Relaxed point defects in LaTaO4 (Cmc21)

Each is one defect in a periodic cell, named by the atoms that it adds and removes. Nearby atoms may have rearranged, and its site needn't be the most stable one. Unless it was free, the lattice is the bulk crystal's, which may come from another functional.

One La vacancy (La9O40Ta10, charge -3), loosely relaxed in r2SCAN:
59
Lattice="-1.9762 -7.3533 -5.6494 1.9762 -7.3533 5.6494 -7.9049 0 5.6494" pbc="T T T"
O -3.866 -7.788 -3.54
La -1.976 -9.908 -2.872
Ta -3.95 -6.072 -2.636
O -1.967 -6.067 -2.328
O -3.947 -4.427 -1.406
O -4.013 -9.727 -1.343
O -7.804 -6.945 -0.731
O -3.965 -6.887 -0.638
La -6.006 -4.83 -0.09
La -1.973 -4.914 0.01
Ta -7.923 -8.605 0.183
Ta -3.965 -8.611 0.199
Ta 0.001 -8.647 0.216
O -2 -8.701 0.307
O -0.007 -1.312 0.317
O -5.941 -8.661 0.399
O -3.965 -10.279 1.356
O 0.041 -10.172 1.415
O -1.997 -2.944 1.368
O -4.069 -4.944 1.537
O 0.019 -4.887 1.535
O -2.072 -12.24 1.595
O -7.711 -4.911 1.687
O -7.94 -7.752 2.077
O -3.975 -7.795 2.125
O -0.204 -7.706 2.106
La -1.946 -9.954 2.708
La -5.927 -9.879 2.761
La -3.982 -2.52 2.751
Ta -5.951 -13.426 3.067
Ta -7.912 -6.121 3.091
Ta -3.949 -6.088 3.052
Ta 0.048 -6.06 3.078
O -2.023 -5.982 3.103
O -3.924 -13.504 3.226
O -5.926 -6.212 3.409
O -5.832 -11.77 4.093
O -0.103 -4.399 4.139
O -7.877 -9.523 4.205
O -3.995 -4.421 4.215
O -0.003 -9.763 4.318
O -3.946 -9.712 4.339
O -7.909 -4.419 4.288
O -5.927 -2.414 4.32
O -0.2 -6.955 4.905
O -3.789 -6.887 4.989
O -7.947 -6.831 5.081
La -1.918 -4.85 5.572
La -5.946 -4.91 5.663
Ta -0.002 -8.621 5.837
Ta -3.938 -8.585 5.879
O -1.961 -8.703 6.082
O -5.911 -8.529 6.062
O -3.964 -10.272 7
O -5.918 -2.924 7.024
O -3.926 -4.983 7.134
O -3.842 -7.816 7.79
La -5.931 -10 8.396
O -5.925 -6.212 8.674

One La vacancy (La9O40Ta10, charge -2, atomic moments summing to 0.9 μB), loosely relaxed in r2SCAN:
59
Lattice="-1.9762 -7.3533 -5.6494 1.9762 -7.3533 5.6494 -7.9049 0 5.6494" pbc="T T T"
O -3.869 -7.775 -3.545
La -1.974 -9.896 -2.864
Ta -3.951 -6.05 -2.641
O -1.972 -6.048 -2.308
O -3.97 -4.425 -1.397
O -3.991 -9.763 -1.328
O -7.724 -6.947 -0.741
O -4.01 -6.912 -0.663
La -6.023 -4.811 -0.092
La -1.987 -4.886 0.004
Ta -7.905 -8.586 0.206
Ta -3.963 -8.614 0.196
Ta -0.006 -8.544 0.153
Ta -1.984 -1.271 0.199
O -1.992 -8.673 0.288
O 0.002 -1.289 0.266
O -5.931 -8.682 0.446
O -3.957 -10.302 1.37
O -1.952 -2.947 1.397
O 0.037 -10.104 1.508
O 0.045 -4.975 1.515
O -4.051 -4.941 1.525
O -2.004 -12.195 1.6
O -7.819 -4.834 1.64
O -3.94 -7.824 2.133
O -7.968 -7.718 2.077
O -0.157 -7.915 2.151
La -5.93 -9.901 2.755
La -2.016 -9.894 2.789
La -3.965 -2.541 2.751
Ta -3.943 -6.103 3.031
Ta -7.931 -6.035 3.034
O -1.996 -6.033 3.031
Ta -5.962 -13.434 3.056
O -3.931 -13.444 3.136
Ta 0.043 -6.083 3.085
O -5.939 -6.164 3.335
O -5.879 -11.798 4.091
O -0.057 -4.469 4.118
O -7.872 -9.556 4.241
O -3.946 -4.453 4.205
O -7.894 -4.385 4.263
O -5.882 -2.42 4.347
O -3.98 -9.756 4.362
O -0.009 -9.79 4.358
O -0.258 -6.967 4.913
O -3.775 -6.92 4.956
O -7.957 -6.799 5.058
La -5.93 -4.86 5.616
La -1.918 -4.864 5.62
Ta -3.951 -8.593 5.894
O -5.923 -8.492 6.045
O -1.969 -8.757 6.079
O -3.988 -10.277 7.029
O -5.952 -2.912 7.041
O -3.976 -4.98 7.127
O -3.847 -7.837 7.788
La -5.872 -9.864 8.495
O -5.936 -6.318 8.707

One Ta vacancy (La10O40Ta9, charge -5), loosely relaxed in r2SCAN:
59
Lattice="-1.9762 -7.3533 -5.6494 1.9762 -7.3533 5.6494 -7.9049 0 5.6494" pbc="T T T"
O -3.662 -7.789 -3.465
La -1.903 -9.753 -2.594
Ta -3.963 -6.045 -2.645
O -1.996 -5.993 -2.334
O -3.981 -4.489 -1.442
O -2.088 -11.764 -1.327
O -4.171 -9.803 -1.339
O -7.57 -6.959 -0.788
O -4.294 -6.983 -0.769
La -1.845 -4.729 -0.14
La -5.911 -5.024 0.042
O 0.014 -1.093 0.065
Ta -4.004 -8.689 0.184
O -2.155 -8.727 0.191
Ta -7.903 -8.607 0.223
Ta -1.966 -1.221 0.286
O -6.005 -8.589 0.732
O -5.884 -3.017 1.344
O -4.051 -10.354 1.352
O -7.883 -5.087 1.388
O -1.827 -2.909 1.409
O -1.934 -12.27 1.485
O -3.842 -4.975 1.493
O 0.064 -4.983 1.597
O 0.057 -10.455 1.685
O -3.821 -7.84 2.141
O -8.136 -7.806 2.198
O -0.023 -7.843 2.514
La -1.859 -9.745 2.558
La -3.962 -2.652 2.7
O -3.959 -13.471 2.752
La -5.959 -9.737 2.968
O -5.9 -6.168 3.012
Ta -3.914 -6.151 3.031
Ta -7.938 -6.082 3.06
Ta 0.001 -6.086 3.132
O -1.971 -5.988 3.197
O -7.887 -4.164 3.958
O -7.844 -10.105 4.112
O -5.715 -11.824 4.152
O -4.025 -4.519 4.202
O -3.759 -9.746 4.258
O -5.777 -2.379 4.355
O -0.123 -9.764 4.46
O -3.798 -6.975 4.915
O -7.798 -6.427 4.927
O -0.257 -6.863 5.099
La -6.054 -4.76 5.503
La -7.839 -11.84 5.582
La -2.027 -4.993 5.719
Ta -3.972 -8.715 5.815
O -5.805 -8.795 5.859
O -1.926 -8.626 6.326
O -6.096 -2.889 6.968
O -4.17 -5.019 7.121
O -4.119 -7.825 7.786
La -6.074 -9.53 8.326
Ta -3.972 -6.115 8.661
O -5.919 -6.092 9.101

One Ta vacancy (La10O40Ta9, charge -4, atomic moments summing to 0.9 μB), loosely relaxed in r2SCAN:
59
Lattice="-1.9762 -7.3533 -5.6494 1.9762 -7.3533 5.6494 -7.9049 0 5.6494" pbc="T T T"
O -3.675 -7.785 -3.483
Ta -3.938 -6.046 -2.657
La -1.924 -9.762 -2.601
O -1.972 -6.001 -2.365
O -4.166 -9.775 -1.363
O -7.564 -6.962 -0.77
O -4.233 -6.939 -0.752
La -1.921 -4.734 -0.089
La -5.875 -4.974 -0.03
O -2.122 -8.733 0.15
O 0.012 -1.099 0.069
Ta -3.97 -8.671 0.163
Ta -7.909 -8.645 0.182
Ta -1.975 -1.225 0.28
O -6.001 -8.636 0.658
O -3.997 -10.342 1.334
O -7.88 -5.063 1.391
O -1.864 -2.909 1.413
O -1.928 -12.272 1.477
O -3.89 -4.957 1.512
O 0.062 -4.98 1.612
O 0.075 -10.471 1.718
O -3.822 -7.826 2.114
O -8.134 -7.83 2.181
O -0.009 -7.853 2.506
La -1.857 -9.745 2.572
La -3.984 -2.636 2.703
O -3.939 -13.452 2.813
La -5.959 -9.835 2.862
Ta -7.929 -6.106 2.935
O -5.928 -6.214 3.043
Ta -3.919 -6.156 3.04
Ta 0.002 -6.096 3.132
O -1.983 -6.009 3.185
O -7.841 -10.078 4.089
O -7.859 -4.339 4.11
O -5.738 -11.83 4.189
O -1.99 -11.808 4.186
O -4.022 -4.508 4.204
O -3.829 -9.737 4.26
O -0.116 -4.413 4.318
O -5.846 -2.417 4.323
O -0.077 -9.789 4.46
O -3.841 -6.947 4.93
O -7.86 -6.309 4.958
O -0.267 -6.869 5.091
La -7.863 -11.796 5.555
La -5.961 -4.802 5.586
La -2.009 -4.989 5.722
Ta -3.999 -8.702 5.82
O -5.832 -8.696 5.978
O -1.947 -8.639 6.282
O -3.947 -10.36 6.984
O -6.076 -2.905 6.958
O -4.115 -4.963 7.184
O -4.069 -7.823 7.813
La -6.082 -9.512 8.327
Ta -3.957 -6.131 8.702
O -5.914 -6.095 9.087

One interstitial O atom (La10O41Ta10, charge -2), loosely relaxed in r2SCAN:
61
Lattice="-1.9762 -7.3533 -5.6494 1.9762 -7.3533 5.6494 -7.9049 0 5.6494" pbc="T T T"
O -3.758 -7.779 -3.556
La -1.976 -9.825 -2.838
Ta -3.979 -6.135 -2.583
O -1.969 -6.044 -2.251
O -4.036 -4.495 -1.404
O -4.135 -9.822 -1.294
O -4.011 -6.991 -0.704
O -7.86 -6.882 -0.687
La -5.97 -4.98 0.036
La -1.957 -4.827 -0.007
O -2.056 -8.914 0.208
Ta -3.995 -8.689 0.231
Ta -7.903 -8.585 0.234
O -0.004 -1.39 0.22
Ta -0.1 -8.364 0.398
O -5.953 -8.45 0.58
O -1.148 -6.83 1.184
O -4.117 -10.329 1.407
O -0.077 -10.117 1.443
O -5.909 -2.992 1.375
O -2.02 -2.877 1.365
O -7.776 -10.211 1.456
O -3.864 -4.959 1.498
O -8.047 -4.888 1.49
O -1.946 -12.284 1.55
O 0.092 -4.677 1.569
O -8.178 -7.776 2.118
O -3.789 -7.88 2.167
O 0.694 -7.812 2.243
O -5.938 -6.131 2.715
La -3.968 -2.584 2.714
La -2.096 -10.017 2.757
Ta -0.108 -6.115 2.851
La -5.985 -9.52 3.046
Ta -7.942 -6.068 3
Ta -3.975 -6.144 2.998
O -3.952 -13.535 3.129
O -2.017 -6.065 3.412
O -5.846 -11.725 4.121
O -7.834 -4.453 4.196
O -4.038 -4.507 4.166
O -0.083 -4.431 4.153
O -0.116 -9.767 4.331
O -3.878 -9.754 4.369
O -7.962 -9.693 4.414
O -5.831 -2.42 4.396
O -7.453 -7.007 4.743
O 0.012 -6.929 4.843
O -4.218 -6.999 4.858
La -7.951 -11.911 5.469
La -1.973 -4.876 5.586
La -5.899 -4.747 5.662
Ta -0.021 -8.572 5.807
O -5.941 -8.859 5.927
Ta -4.026 -8.625 5.895
O -2.006 -8.479 6.129
O -3.933 -5.168 7.025
O -4.127 -7.857 7.838
La -5.938 -9.832 8.433
Ta -4.035 -6.072 8.667
O -5.933 -5.841 8.874

One interstitial O atom (La10O41Ta10, charge -1, atomic moments summing to 0.9 μB), loosely relaxed in r2SCAN:
61
Lattice="-1.9762 -7.3533 -5.6494 1.9762 -7.3533 5.6494 -7.9049 0 5.6494" pbc="T T T"
O -3.757 -7.775 -3.543
La -1.982 -9.802 -2.863
Ta -3.998 -6.119 -2.593
O -1.976 -6.071 -2.246
O -4.037 -9.78 -1.272
O -4.068 -6.961 -0.693
O -7.835 -6.913 -0.696
La -2.022 -4.694 -0.092
La -5.975 -4.968 0.055
Ta -7.93 -8.608 0.22
O -0.006 -1.38 0.229
Ta -4.024 -8.643 0.251
Ta -0.033 -8.423 0.34
O -2.018 -8.73 0.37
O -5.955 -8.529 0.575
O -1.097 -6.702 1.03
O -7.839 -10.252 1.442
O -4.063 -10.321 1.401
O -0.061 -10.18 1.407
O -5.881 -2.98 1.376
O -2.01 -2.85 1.386
O -1.944 -12.284 1.544
O -8.042 -4.916 1.491
O -3.834 -4.947 1.507
O 0.064 -4.81 1.507
O -8.145 -7.796 2.115
O -3.845 -7.87 2.183
O 0.523 -7.881 2.29
La -2.068 -9.962 2.747
O -5.929 -6.061 2.736
La -3.958 -2.56 2.743
Ta -0.106 -6.126 2.919
La -5.977 -9.626 2.99
Ta -7.954 -6.087 3.009
Ta -3.988 -6.129 2.999
O -3.961 -13.534 3.094
O -1.999 -6.179 3.41
O -5.867 -11.748 4.146
O -0.083 -4.433 4.114
O -2.075 -11.823 4.22
O -7.859 -4.465 4.193
O -3.97 -4.489 4.172
O -7.993 -9.7 4.422
O -3.891 -9.74 4.36
O -0.117 -9.749 4.357
O -5.842 -2.446 4.385
O -7.385 -7.04 4.725
O -4.239 -6.97 4.886
O 0.052 -6.875 4.914
La -7.955 -11.986 5.491
La -1.972 -4.867 5.607
La -5.896 -4.79 5.619
Ta -0.027 -8.54 5.832
Ta -4.008 -8.616 5.883
O -5.934 -8.871 5.975
O -2.003 -8.458 6.122
O -3.945 -5.111 7.054
O -4.132 -7.853 7.827
La -5.935 -9.853 8.415
Ta -4.034 -6.086 8.66
O -5.943 -5.899 8.874

One interstitial La atom (La11O40Ta10, charge +3), loosely relaxed in r2SCAN:
61
Lattice="-1.9762 -7.3533 -5.6494 1.9762 -7.3533 5.6494 -7.9049 0 5.6494" pbc="T T T"
O -4.111 -7.689 -3.485
O -1.981 -5.874 -2.797
La -2.01 -8.09 -2.157
O -3.776 -9.668 -1.291
O -3.637 -6.9 -0.842
O -8.259 -6.892 -0.683
La -2.015 -4.896 -0.177
La -5.938 -4.585 -0.06
La -0.035 -12.393 0.074
O -5.953 -8.456 0.054
Ta 0.022 -8.714 0.215
Ta -7.965 -8.554 0.226
Ta -4.034 -8.537 0.288
Ta -1.954 -1.396 0.293
O -1.977 -8.538 0.484
O 0.015 -1.369 0.835
O -0.022 -10.369 1.255
O -2.174 -12.194 1.434
O -4.036 -10.165 1.37
O -0.104 -5.384 1.439
O -3.915 -5.088 1.382
O -2.031 -3.005 1.436
O -7.78 -4.775 1.492
O -7.72 -7.69 2.115
O 0.069 -8.116 2.234
O -4.141 -7.78 2.15
La 0.125 -3.402 2.386
La -1.973 -9.744 2.773
La -5.952 -9.769 2.882
Ta -6.02 -13.349 3.044
Ta -2.203 -13.249 2.965
Ta -3.883 -6.038 2.972
Ta -7.723 -5.913 2.981
La -3.978 -2.194 2.952
Ta -0.001 -6.446 3.13
O -1.968 -6.365 3.281
O -5.855 -6.002 3.284
O -4.027 -13.405 3.444
O -2.004 -11.704 4.141
O -3.906 -4.324 4.056
O -6.03 -11.72 4.232
O -8.121 -9.71 4.247
O -0.034 -4.73 4.208
O -7.824 -4.442 4.25
O -6.048 -2.296 4.333
O 0.073 -9.864 4.419
O -3.926 -9.675 4.368
O -8.168 -7.009 4.765
O 0.44 -7.141 4.916
O -3.986 -6.753 5.025
La -2.034 -4.663 5.522
La -5.756 -4.963 5.585
O -5.946 -8.56 5.924
Ta -3.887 -8.478 5.873
O -1.913 -8.512 5.936
O -5.766 -2.954 6.937
O -3.868 -10.123 7.059
O -3.849 -4.887 7.184
O -3.867 -7.701 7.775
La -5.908 -9.852 8.398
O -5.967 -6.001 8.58

One interstitial Ta atom (La10O40Ta11, charge +5), loosely relaxed in r2SCAN:
61
Lattice="-1.9762 -7.3533 -5.6494 1.9762 -7.3533 5.6494 -7.9049 0 5.6494" pbc="T T T"
O -3.818 -7.868 -3.451
La -2.002 -10.018 -2.873
Ta -3.929 -6.142 -2.576
O -1.964 -6.129 -2.406
O -4.065 -4.462 -1.305
O -3.816 -9.737 -1.231
O -8.154 -6.937 -0.671
O -3.836 -6.89 -0.675
O -5.935 -8.45 -0.025
La -1.767 -5.531 0.125
La -6.113 -5.82 0.169
Ta -4.032 -3.199 0.181
Ta -7.956 -8.654 0.253
Ta -3.904 -8.577 0.287
O -0.054 -1.5 0.429
O -1.908 -8.428 0.514
O -3.996 -4.964 1.245
O 0.086 -10.259 1.308
O -2.407 -3.004 1.291
O -5.612 -2.932 1.257
O -7.755 -10.194 1.445
O -3.985 -10.19 1.422
O -7.908 -4.862 1.54
O 0.087 -4.901 1.509
O -1.997 -12.298 1.605
O -7.625 -7.618 1.978
O -4.283 -7.644 2.049
O 0.336 -7.802 2.054
La -1.888 -9.932 2.592
O -1.951 -6.158 2.835
Ta -5.935 -13.377 3.021
La -5.853 -9.81 2.983
Ta 0.079 -6.127 2.988
Ta -3.928 -5.912 2.965
Ta -7.889 -6.024 3.058
O -5.903 -5.807 3.181
La -3.918 -1.904 3.206
O -3.946 -13.809 3.294
O -3.825 -4.28 4.019
O -5.698 -11.839 4.23
O -0.045 -4.501 4.19
O -8.015 -4.405 4.236
O -7.984 -9.789 4.306
O -5.973 -2.461 4.372
O -0.539 -9.677 4.544
O -3.373 -9.527 4.481
O -7.78 -6.905 4.94
O 0.059 -6.907 4.915
O -3.875 -6.696 4.901
La -5.887 -4.721 5.544
La -7.86 -12.21 5.562
O -5.816 -8.772 5.64
La -1.975 -4.73 5.563
Ta -7.824 -8.641 5.814
Ta 0.047 -8.462 5.931
Ta -3.967 -8.293 5.869
O -1.972 -8.43 6.353
O -3.87 -4.954 7.147
O -4.182 -7.824 7.769
La -5.793 -9.974 8.334
O -5.887 -5.88 8.861

One interstitial Ta atom (La10O40Ta11, charge +4, atomic moments summing to 0.8 μB), loosely relaxed in r2SCAN:
61
Lattice="-1.9762 -7.3533 -5.6494 1.9762 -7.3533 5.6494 -7.9049 0 5.6494" pbc="T T T"
O -3.82 -7.857 -3.453
La -2.001 -10.028 -2.882
Ta -3.93 -6.112 -2.572
O -1.967 -6.12 -2.427
O -4.074 -4.463 -1.342
O -3.809 -9.734 -1.231
O -8.147 -6.933 -0.664
O -3.843 -6.89 -0.679
O -5.931 -8.442 -0.015
La -1.784 -5.491 0.143
La -6.108 -5.771 0.176
Ta -4.026 -3.21 0.183
Ta -7.947 -8.65 0.261
Ta -3.902 -8.572 0.288
O -0.042 -1.504 0.426
O -1.911 -8.427 0.517
O -4 -4.952 1.233
O 0.083 -10.27 1.311
O -2.393 -2.985 1.332
O -5.627 -2.925 1.284
O -7.739 -10.204 1.442
O -3.996 -10.196 1.42
O -7.923 -4.863 1.537
O 0.105 -4.889 1.511
O -2.006 -12.288 1.584
O -7.647 -7.64 1.997
O 0.347 -7.817 2.058
O -4.264 -7.658 2.06
La -1.89 -9.917 2.596
O -1.93 -6.172 2.834
Ta -5.937 -13.379 3.023
La -5.848 -9.808 2.992
Ta 0.068 -6.139 2.987
Ta -3.927 -5.912 2.962
Ta -7.89 -6.029 3.07
O -5.917 -5.806 3.152
La -3.913 -1.889 3.199
O -3.959 -13.815 3.287
O -3.821 -4.275 4.018
O -5.7 -11.831 4.231
O -0.05 -4.506 4.19
O -8.007 -4.402 4.242
O -7.993 -9.797 4.31
O -5.965 -2.458 4.375
O -0.514 -9.701 4.545
O -3.397 -9.551 4.471
O -7.791 -6.904 4.942
O 0.083 -6.921 4.913
O -3.894 -6.71 4.893
La -5.879 -4.723 5.536
La -7.868 -12.22 5.567
O -5.825 -8.768 5.622
La -1.977 -4.732 5.562
Ta -7.824 -8.642 5.816
Ta 0.051 -8.474 5.946
Ta -3.963 -8.313 5.872
O -1.969 -8.419 6.329
O -3.866 -4.962 7.142
O -4.19 -7.823 7.768
La -5.792 -9.985 8.338
O -5.882 -5.874 8.859

O in place of one La atom (La9O41Ta10, charge +1), loosely relaxed in r2SCAN:
60
Lattice="-1.9762 -7.3533 -5.6494 1.9762 -7.3533 5.6494 -7.9049 0 5.6494" pbc="T T T"
O -4.175 -7.673 -3.581
La -1.938 -9.999 -2.836
Ta -3.967 -6.008 -2.594
O -1.988 -6.045 -2.352
O -3.906 -9.773 -1.305
O -3.964 -4.408 -1.307
O -3.932 -6.911 -0.65
O -7.732 -6.826 -0.7
La -1.979 -4.826 0.028
La -5.898 -4.905 0.076
Ta -3.931 -8.624 0.204
Ta -7.925 -8.506 0.221
Ta 0.004 -8.413 0.17
O -0.02 -1.196 0.268
O -1.928 -8.771 0.444
O -5.912 -8.648 0.373
O -3.987 -10.278 1.399
O -7.934 -10.189 1.357
O -1.924 -2.891 1.423
O 0.112 -5.051 1.544
O -3.985 -4.913 1.566
O -7.904 -4.689 1.625
O -1.985 -12.101 1.692
O -7.878 -7.637 2.054
O -0.075 -8.101 2.169
O -4.025 -7.841 2.169
La -5.971 -9.719 2.665
La -3.923 -2.549 2.793
La -2.095 -9.872 2.923
O -1.978 -6.156 3.011
Ta -7.946 -5.936 3.015
Ta 0.064 -6.194 3.085
Ta -3.913 -6.117 3.068
O -5.96 -6.001 3.209
O -4.008 -13.185 3.324
O -0.007 -4.545 4.118
O -7.869 -9.457 4.236
O 0.013 -9.804 4.347
O -3.865 -4.473 4.258
O -7.895 -4.361 4.27
O -5.897 -2.329 4.331
O -6.446 -11.736 4.357
O -4.138 -9.906 4.355
O -3.982 -6.988 4.947
O -0.296 -6.971 4.924
O -7.918 -6.765 5.034
O -7.531 -11.939 5.197
La -5.892 -4.769 5.595
La -1.844 -4.82 5.675
Ta -3.965 -8.715 5.839
O -2.025 -8.867 5.872
Ta -0.015 -8.614 5.852
O -7.568 -11.097 6.114
O -5.97 -8.657 6.179
O -3.973 -10.263 7.09
O -4.034 -4.891 7.339
O -3.701 -7.801 7.727
La -5.859 -9.727 8.584
Ta -3.972 -6.234 8.679
O -5.92 -6.546 8.791

O in place of one La atom (La9O41Ta10, charge -1), loosely relaxed in r2SCAN:
60
Lattice="-1.9762 -7.3533 -5.6494 1.9762 -7.3533 5.6494 -7.9049 0 5.6494" pbc="T T T"
O -3.802 -7.761 -3.582
La -1.952 -10.016 -2.84
Ta -3.925 -6.135 -2.521
O -1.954 -6.057 -2.338
O -3.924 -9.734 -1.347
O -4.109 -6.955 -0.763
O -7.493 -6.944 -0.844
La -6.023 -4.743 -0.089
La -1.956 -4.898 0.029
O 0.024 -1.179 0.116
Ta -3.971 -8.709 0.222
Ta -7.895 -8.545 0.158
Ta -0.025 -8.53 0.176
Ta -1.959 -1.276 0.207
O -5.916 -8.81 0.376
O -2.007 -8.55 0.441
O -0.48 -11.75 0.897
O -0.138 -10.416 1.424
O -3.898 -10.322 1.38
O -7.958 -10.19 1.359
O -1.901 -2.947 1.388
O -1.752 -12.076 1.513
O 0.111 -4.997 1.52
O -4.055 -4.946 1.503
O -7.762 -4.808 1.638
O -7.869 -7.665 1.995
O 0.038 -8.024 2.18
O -4.14 -7.866 2.157
O -3.839 -13.28 2.734
La -5.955 -9.822 2.776
O -1.991 -6.247 2.76
La -3.949 -2.559 2.757
La -2.017 -9.687 2.939
Ta -6.001 -13.392 3.031
Ta -3.93 -6.125 2.996
Ta -7.896 -6.019 3.012
Ta 0.02 -6.153 3.055
O -5.922 -6.11 3.387
O -5.842 -11.773 4.06
O -0.228 -4.559 4.107
O -1.989 -11.786 4.206
O -3.818 -4.493 4.172
O -7.937 -9.571 4.269
O -7.924 -4.395 4.265
O -5.89 -2.447 4.319
O -3.977 -9.768 4.381
O -0.006 -9.828 4.371
O -3.689 -6.962 4.912
O -0.354 -7.021 4.872
O -7.961 -6.846 5.041
La -5.917 -4.752 5.557
La -1.946 -4.996 5.738
Ta -3.947 -8.589 5.922
O -5.939 -8.609 6.018
O -1.955 -8.806 6.089
O -3.971 -10.255 7.057
O -4.056 -4.946 7.099
O -3.869 -7.788 7.759
La -5.927 -9.864 8.482
O -5.928 -6.278 8.818

O in place of one La atom (La9O41Ta10, charge -3), loosely relaxed in r2SCAN:
60
Lattice="-1.9762 -7.3533 -5.6494 1.9762 -7.3533 5.6494 -7.9049 0 5.6494" pbc="T T T"
O -3.672 -7.773 -3.601
La -1.977 -9.847 -2.881
Ta -3.893 -6.146 -2.553
O -1.922 -6.226 -2.172
O -3.968 -9.43 -1.455
O -3.858 -4.487 -1.37
O -1.54 -11.723 -1.335
O -7.539 -6.946 -0.739
O -4.138 -6.848 -0.55
La -5.957 -4.856 -0.053
Ta -7.876 -8.604 0.192
Ta -3.971 -8.636 0.227
Ta 0.035 -8.582 0.213
La -1.934 -5.152 0.183
O 0.031 -1.256 0.15
O -5.921 -8.824 0.408
O -1.985 -8.523 0.435
O -3.913 -10.351 1.3
O -1.926 -2.963 1.281
O -7.921 -10.197 1.405
O 0.072 -10.121 1.371
O -4.052 -4.922 1.605
O 0.139 -4.854 1.63
O -1.888 -12.279 1.679
O -7.75 -4.854 1.71
O -7.886 -7.649 2.001
O 0.26 -7.673 2.092
O -4.222 -7.877 2.198
O -1.998 -6.327 2.583
La -1.908 -10.062 2.689
La -5.91 -9.805 2.847
La -3.918 -2.658 2.779
O -3.893 -13.518 2.919
Ta -6.043 -13.465 3.14
Ta -3.879 -6.165 3.067
Ta -7.884 -6.058 3.113
Ta 0.015 -6.076 3.119
O -5.903 -6.108 3.443
O -1.012 -4.442 3.973
O -5.736 -11.768 4.081
O -0.055 -9.61 4.226
O -7.933 -9.392 4.163
O -3.786 -4.546 4.254
O -7.991 -4.357 4.292
O -5.859 -2.477 4.332
O -3.794 -9.806 4.354
O -3.575 -7 4.913
O -0.376 -6.921 4.92
O -7.844 -6.737 5.16
La -5.959 -4.788 5.607
O -5.85 -8.619 5.782
Ta 0.001 -8.629 5.829
Ta -3.903 -8.659 5.884
La -1.983 -5.235 6.067
O -1.922 -8.675 6.27
O -3.939 -10.287 7.026
O -4.102 -5.026 7.174
O -4.047 -7.802 7.749
La -5.938 -9.877 8.441
O -5.914 -6.236 9.036

O in place of one La atom (La9O41Ta10, charge -5), loosely relaxed in r2SCAN:
60
Lattice="-1.9762 -7.3533 -5.6494 1.9762 -7.3533 5.6494 -7.9049 0 5.6494" pbc="T T T"
O -3.984 -7.75 -3.493
La -1.991 -9.99 -2.866
Ta -4.021 -6.023 -2.563
O -1.98 -6.116 -2.258
O -3.937 -9.726 -1.301
O -3.92 -4.39 -1.348
O -7.526 -6.916 -0.657
O -4.029 -6.88 -0.582
La -6.073 -4.829 -0.089
Ta -3.966 -8.606 0.247
Ta 0.003 -8.604 0.236
Ta -7.922 -8.527 0.241
La -1.96 -4.987 0.16
O -5.917 -8.788 0.418
O -1.988 -8.578 0.396
O -0.011 -1.265 0.454
O -7.903 -10.207 1.422
O -3.857 -10.248 1.406
O 0.019 -10.141 1.441
O -2.035 -2.908 1.403
O -4.105 -4.924 1.55
O -2.01 -12.206 1.644
O -0.074 -4.788 1.607
O -7.774 -4.848 1.718
O -7.861 -7.662 2.088
O -4.043 -7.775 2.168
O -0.131 -7.723 2.216
La -5.908 -9.976 2.74
La -1.901 -9.898 2.773
La -3.981 -2.466 2.789
O -2.008 -5.968 3.042
Ta -3.895 -6.053 3.074
Ta 0.359 -6.093 3.111
Ta -7.925 -6.045 3.14
O -3.949 -13.358 3.248
O -5.938 -6.097 3.447
O -6.016 -11.811 4.155
O -7.888 -9.467 4.233
O 0.032 -4.465 4.182
O -3.934 -4.382 4.229
O 0.025 -9.662 4.35
O -7.978 -4.355 4.315
O -3.993 -9.751 4.39
O -5.965 -2.338 4.361
O -3.774 -6.898 5.004
O -0.412 -6.928 4.981
O -7.929 -6.782 5.151
La -1.866 -4.878 5.619
La -5.935 -4.795 5.646
Ta -3.945 -8.585 5.918
Ta -0.012 -8.551 5.883
O -1.988 -8.769 6.099
O -5.91 -8.555 6.095
O -3.985 -10.248 7.069
O -3.765 -4.858 7.218
O -5.893 -5.971 7.597
O -3.804 -7.795 7.838
La -5.959 -9.881 8.447
Ta -4.246 -6.087 8.745
O -5.91 -6.7 9.714

O in place of one La atom (La9O41Ta10, charge -2, atomic moments summing to 0.9 μB), loosely relaxed in r2SCAN:
60
Lattice="-1.9762 -7.3533 -5.6494 1.9762 -7.3533 5.6494 -7.9049 0 5.6494" pbc="T T T"
O -3.701 -7.82 -3.578
La -1.991 -10.011 -2.877
Ta -3.941 -6.145 -2.614
O -1.949 -6 -2.352
O -3.952 -9.701 -1.351
O -3.993 -4.507 -1.392
O -3.921 -6.951 -0.664
O -7.677 -6.888 -0.741
La -6.022 -4.77 -0.092
La -2.009 -5.006 0.064
O 0 -1.286 0.081
Ta -3.972 -8.671 0.219
Ta -7.902 -8.536 0.201
Ta -0.014 -8.493 0.158
Ta -1.993 -1.299 0.182
O -5.926 -8.703 0.363
O -0.066 -11.526 0.502
O -1.978 -8.693 0.514
O 0.129 -10.387 1.268
O -1.954 -2.987 1.342
O -4.002 -10.326 1.389
O -7.909 -10.177 1.4
O 0.127 -4.963 1.52
O -4.118 -4.935 1.546
O -2.035 -12.232 1.647
O -7.67 -4.791 1.693
O -7.904 -7.637 2.009
O 0.173 -7.968 2.121
O -4.174 -7.86 2.167
O -1.999 -6.235 2.641
La -2.011 -10.014 2.762
La -3.939 -2.59 2.772
La -5.942 -9.675 2.877
O -3.941 -13.601 3.003
Ta -3.918 -6.14 3.019
Ta -6.013 -13.4 3.068
Ta 0.019 -6.134 3.053
Ta -7.905 -5.99 3.053
O -5.93 -6.163 3.474
O -5.787 -11.715 4.006
O -0.326 -4.541 4.083
O -8.011 -9.485 4.21
O -3.821 -4.504 4.185
O -0.098 -9.8 4.32
O -7.922 -4.357 4.295
O -5.848 -2.436 4.34
O -3.843 -9.765 4.369
O -3.588 -6.966 4.891
O -0.361 -7.029 4.85
O -8.052 -6.787 5.083
La -5.904 -4.732 5.589
O -5.919 -8.569 5.725
La -1.932 -5.019 5.775
Ta -3.931 -8.583 5.899
O -1.956 -8.678 6.267
O -3.975 -10.231 7.027
O -4.032 -5.064 7.08
O -4.151 -7.798 7.751
La -5.872 -9.816 8.545
O -5.965 -6.143 8.924
